Relaxed structures from a DFT study of interstitial F in amorphous In-Zn oxide (In:Zn = 2:1)

They can include metastable forms and reference structures, such as a clean host or a free molecule. Learned potentials proposed many of the starting structures, and made any amorphous part.

A periodic cell (FIn48O96Zn24, charge -1), relaxed in r2SCAN:
169
Lattice="13.0532 0 0 0 13.0532 0 0 0 13.0532" pbc="T T T"
O 9.865 8.901 0.206
Zn 4.494 4.539 0.273
O 0.171 7.865 0.323
In 0.976 12.151 0.343
Zn 10.223 10.845 0.428
O 6.693 3.704 0.465
O 5.18 6.322 0.534
O 4.746 11.427 0.486
O 5.28 0.97 0.656
Zn 6.576 10.62 0.685
O 9.241 12.776 0.726
In 11.081 0.753 0.768
O 11.979 11.831 0.826
Zn 3.396 7.167 0.908
O 12.53 4.996 0.989
O 2.616 5.425 1.001
In 7.361 5.559 1.04
O 2.496 0.462 1.188
O 12.95 1.601 1.16
O 9.398 4.697 1.222
O 3.301 8.96 1.444
O 7.87 7.505 1.625
O 3.986 3.185 1.714
Zn 5.862 2.507 1.786
Zn 7.957 0.127 2.079
In 13.042 6.903 2.12
In 4.378 12.77 2.087
In 12.335 3.329 2.233
Zn 9.644 8.438 2.246
Zn 8.849 3.087 2.322
O 7.106 11.428 2.265
O 10.533 2.064 2.361
O 1.147 11.507 2.391
O 10.197 10.401 2.479
O 11.037 7.186 2.699
In 1.005 0.756 2.764
O 7.391 1.87 2.764
In 12.212 10.805 2.821
In 2.666 4.362 2.917
Zn 10.202 5.519 2.875
O 6.412 5.485 3.037
O 0.399 8.882 2.997
In 2.409 9.896 3.041
O 1.059 2.984 3.402
In 6.628 7.577 3.354
O 1.279 5.909 3.461
O 3.875 11.428 3.574
O 12.253 13.008 3.724
O 11.624 4.454 3.8
O 8.342 8.792 3.844
In 8.564 10.89 3.808
O 9.006 4.314 3.876
O 8.919 12.97 3.92
Zn 10.586 0.935 4.084
O 2.408 0.868 4.195
O 5.225 0.838 4.371
O 5.171 8.588 4.472
Zn 5.216 10.498 4.662
In 7.262 0.802 4.914
O 3.501 3.96 4.921
In 7.283 4.82 4.858
O 12.145 10.363 4.936
In 0.045 5.247 5.048
O 6.846 11.415 5.028
In 0.339 8.649 5.105
O 2.273 9.427 5.062
Zn 4.826 2.558 5.303
Zn 10.226 3.706 5.303
O 7.099 6.829 5.39
Zn 12.793 12.233 5.397
In 3.565 12.803 5.42
In 1.786 2.378 5.465
O 10.09 1.825 5.741
O 6.723 2.981 5.746
In 8.688 8.191 5.802
O 9.278 10.359 5.99
O 0.503 6.928 6.118
O 1.454 12.164 6.315
O 1.233 4.147 6.45
O 11.6 4.595 6.41
In 5.39 7.834 6.448
O 10.516 7.763 6.517
O 4.382 11.243 6.468
O 3.526 1.596 6.605
O 0.139 1.685 6.623
O 8.785 4.808 6.613
In 11.196 10.051 6.82
O 7.859 0.126 6.924
In 3.074 4.999 6.913
In 7.53 11.004 6.92
In 2.289 10.248 6.981
O 11.536 12.297 7.03
O 4.944 5.917 7.192
O 7.165 8.825 7.214
O 0.274 9.413 7.32
In 9.969 0.612 7.461
In 10.431 5.895 7.575
In 7.706 3.503 7.745
O 4.007 8.935 7.716
In 12.591 3.32 7.756
In 0.396 0.073 7.943
Zn 0.655 7.363 8.042
F 6.054 2.254 8.248
O 2.274 6.223 8.445
In 4.647 11.169 8.625
In 3.73 1.648 8.704
O 8.863 2.056 8.685
O 3.672 3.743 8.67
O 2.618 11.352 8.745
O 10.87 9.768 8.829
O 6.777 11.182 8.847
O 12.001 6.772 8.863
Zn 7.584 7.954 8.931
In 7.173 0.458 8.963
O 10.949 4.204 8.952
Zn 5.257 5.022 8.962
O 9.051 6.685 9.082
O 5.058 0.145 9.208
O 1.752 1.09 9.298
O 11.861 1.382 9.286
In 3.524 7.758 9.377
Zn 12.963 9.787 9.355
O 9.198 12.606 9.376
O 0.664 3.842 9.455
O 0.042 11.722 9.525
O 6.966 4.433 9.551
O 1.574 8.592 9.595
O 5.833 8.131 9.849
Zn 9.519 10.743 9.802
In 10.56 7.984 9.969
In 2.506 4.715 10.211
In 10.254 2.688 10.261
O 8.561 9.108 10.313
In 12.279 5.286 10.357
O 4.261 5.96 10.371
In 2.006 12.268 10.493
Zn 8.508 5.518 10.553
In 6.637 9.985 10.708
In 11.634 12.688 10.652
In 0.434 2.228 10.847
O 4.662 10.809 10.797
O 12.221 8.833 11.005
O 7.047 1.126 11.055
O 1.072 5.933 11.288
O 3.423 0.48 11.448
O 8.888 3.804 11.408
In 6.772 3.214 11.464
O 10.258 11.388 11.535
O 11.833 3.561 11.587
O 10.777 6.36 11.57
In 1.133 8.083 11.568
O 0.365 0.284 11.702
O 4.647 3.358 11.734
In 5.515 7.12 11.706
In 8.715 12.947 11.729
O 10.458 1.124 11.754
O 3.353 8.047 11.824
In 5.32 12.789 11.793
O 1.894 3.285 11.969
O 7.538 6.428 11.992
O 7.128 11.622 11.984
O 1.814 10.791 12.07
O 6.356 9.024 12.61
In 3.686 9.957 12.596
Zn 10.556 4.681 12.738
Zn 11.436 7.98 12.684
Zn 8.181 8.154 12.757
In 3.364 1.988 12.921
Zn 1.072 4.844 12.963

A periodic cell (FIn48O96Zn24, charge -1), relaxed in HSE06:
169
Lattice="13.0532 0 0 0 13.0532 0 0 0 13.0532" pbc="T T T"
O 9.876 8.903 0.211
Zn 4.464 4.554 0.285
O 0.184 7.842 0.319
In 0.953 12.175 0.346
Zn 10.225 10.849 0.433
O 6.757 3.68 0.478
O 5.195 6.322 0.514
O 4.753 11.402 0.457
O 5.263 0.943 0.665
Zn 6.583 10.609 0.664
O 9.233 12.781 0.705
In 11.063 0.757 0.768
O 11.971 11.846 0.833
Zn 3.416 7.193 0.897
O 12.608 4.981 1.04
O 2.639 5.438 1.022
In 7.344 5.561 1.046
O 2.479 0.473 1.18
O 12.934 1.573 1.194
O 9.389 4.697 1.212
O 3.29 8.991 1.45
O 7.873 7.496 1.635
O 3.98 3.183 1.707
Zn 5.864 2.492 1.762
In 4.315 12.724 2.015
Zn 7.956 0.1 2.081
In 0.008 6.9 2.12
In 12.352 3.317 2.236
O 7.142 11.384 2.249
Zn 8.838 3.085 2.323
Zn 9.67 8.433 2.251
O 10.529 2.063 2.351
O 1.133 11.518 2.383
O 10.21 10.403 2.5
O 11.06 7.167 2.683
In 1 0.745 2.78
O 7.385 1.846 2.77
Zn 10.235 5.49 2.845
In 12.207 10.824 2.842
In 2.662 4.358 2.921
O 6.437 5.495 3.049
O 0.393 8.897 3.002
In 2.389 9.914 3.032
O 1.078 2.968 3.401
In 6.657 7.571 3.371
O 1.287 5.908 3.467
O 3.875 11.453 3.552
O 12.253 12.996 3.747
O 11.642 4.425 3.806
In 8.552 10.872 3.809
O 9.021 4.312 3.875
O 8.368 8.777 3.855
O 8.901 12.949 3.931
Zn 10.57 0.921 4.065
O 2.362 0.839 4.24
O 5.249 0.865 4.468
O 5.194 8.572 4.474
Zn 5.187 10.491 4.655
In 7.277 0.825 4.914
O 3.504 3.975 4.921
In 7.319 4.831 4.86
In 0.042 5.263 5.036
O 12.141 10.363 4.96
O 6.838 11.368 5.027
In 0.353 8.675 5.102
O 2.262 9.48 5.053
Zn 4.84 2.592 5.343
Zn 10.24 3.7 5.304
O 7.116 6.824 5.4
Zn 12.782 12.232 5.433
In 3.605 12.843 5.423
In 1.769 2.377 5.472
O 10.065 1.813 5.723
O 6.741 3.022 5.76
In 8.684 8.2 5.814
O 9.274 10.359 6.016
O 0.455 6.952 6.089
O 1.238 4.165 6.423
O 11.604 4.621 6.404
In 5.394 7.829 6.441
O 1.42 12.189 6.382
O 10.49 7.772 6.548
O 4.339 11.259 6.467
O 3.501 1.626 6.611
O 8.798 4.806 6.631
O 0.133 1.718 6.66
In 11.191 10.042 6.832
O 7.84 0.118 6.916
In 3.082 4.99 6.899
In 7.516 10.996 6.911
In 2.28 10.288 6.978
O 11.504 12.313 7.058
O 4.926 5.932 7.199
O 7.157 8.818 7.204
O 0.289 9.412 7.332
In 9.922 0.595 7.427
In 10.429 5.898 7.575
In 12.61 3.373 7.742
In 7.724 3.499 7.748
O 4.003 8.926 7.687
In 0.355 0.105 7.976
Zn 0.641 7.364 8.02
F 6.077 2.252 8.238
O 2.266 6.215 8.41
In 4.637 11.175 8.625
In 3.715 1.652 8.693
O 8.887 2.049 8.664
O 3.663 3.742 8.672
O 10.889 9.767 8.834
O 6.745 11.168 8.819
O 2.623 11.297 8.789
O 10.964 4.19 8.941
O 12 6.753 8.864
Zn 7.59 7.974 8.926
In 7.155 0.446 8.958
Zn 5.246 5.021 8.97
O 9.058 6.695 9.08
O 5.045 0.154 9.162
O 1.764 1.087 9.304
In 3.522 7.748 9.327
O 11.899 1.37 9.353
Zn 12.989 9.796 9.368
O 9.134 12.603 9.382
O 0.659 3.848 9.451
O 6.957 4.417 9.546
O 0.051 11.735 9.549
O 1.592 8.559 9.617
O 5.827 8.13 9.849
Zn 9.542 10.751 9.803
In 10.572 7.98 9.951
In 10.274 2.669 10.238
In 2.482 4.739 10.172
O 8.56 9.126 10.291
In 12.261 5.279 10.365
O 4.234 5.98 10.359
Zn 8.468 5.521 10.525
In 2.019 12.289 10.493
In 6.637 9.984 10.699
In 11.67 12.699 10.699
In 0.435 2.242 10.842
O 4.677 10.811 10.798
O 7.042 1.126 11.047
O 12.233 8.802 10.996
O 1.06 5.907 11.28
O 3.453 0.482 11.447
O 8.899 3.799 11.367
In 6.784 3.204 11.482
O 10.28 11.408 11.526
O 11.822 3.562 11.579
O 10.772 6.36 11.558
In 1.132 8.031 11.561
O 0.384 0.311 11.716
In 5.513 7.13 11.696
In 8.721 12.945 11.706
O 10.448 1.13 11.759
O 4.683 3.36 11.771
In 5.33 12.774 11.793
O 1.912 3.279 11.949
O 3.342 8.043 11.871
O 7.527 6.416 11.989
O 7.134 11.627 11.961
O 1.826 10.851 12.082
O 6.384 9.014 12.587
In 3.657 9.963 12.579
Zn 10.434 4.65 12.656
Zn 11.442 7.967 12.679
Zn 8.189 8.135 12.769
In 3.377 1.991 12.906
Zn 1.103 4.835 12.967
